Relaxed structures: Fm-3m LaS(100) on Fm-3m TbAs(100)

1 cell of LaS(100) on 1 of TbAs(100), with [01-1] along [011]; the film is strained by −0.7% and −0.7% in the plane and +0.4% along its normal. The learned potential PET-MAD placed the film on the substrate, for up to three pairs of terminations. DFT then relaxed up to 6 Å on each side of the interface, with the rest of the substrate held and the rest of the film rigid, and the same atoms of each slab alone.

The interface (4 As, 4 La, 4 S and 4 Tb atoms), relaxed in r2SCAN+rVV10:
16
Lattice="4.1182 0 0 0 4.1182 0 0 0 34.56" pbc="T T F"
As 4.117 0.005 6.966
Tb 2.056 2.065 7.106
Tb 0 0.003 9.899
As 2.056 2.062 9.928
As 4.117 0.003 12.819
Tb 2.058 2.062 12.805
Tb 0 0.002 15.694
As 2.059 2.061 15.726
S 0.002 0 18.606
La 2.061 2.059 18.687
S 2.064 2.057 21.596
La 0.004 4.116 21.648
La 2.065 2.056 24.521
S 0.004 4.115 24.514
La 0.004 4.117 27.328
S 2.064 2.058 27.578

The strained slab of Fm-3m LaS(100) alone (4 La and 4 S atoms), relaxed in r2SCAN+rVV10:
8
Lattice="4.1182 0 0 0 4.1182 0 0 0 22.4" pbc="T T F"
S 0.012 4.111 6.693
La 2.071 2.052 6.962
La 0.013 4.108 9.749
S 2.073 2.049 9.758
La 2.074 2.047 12.663
S 0.013 4.106 12.655
La 0.012 4.108 15.47
S 2.073 2.049 15.719
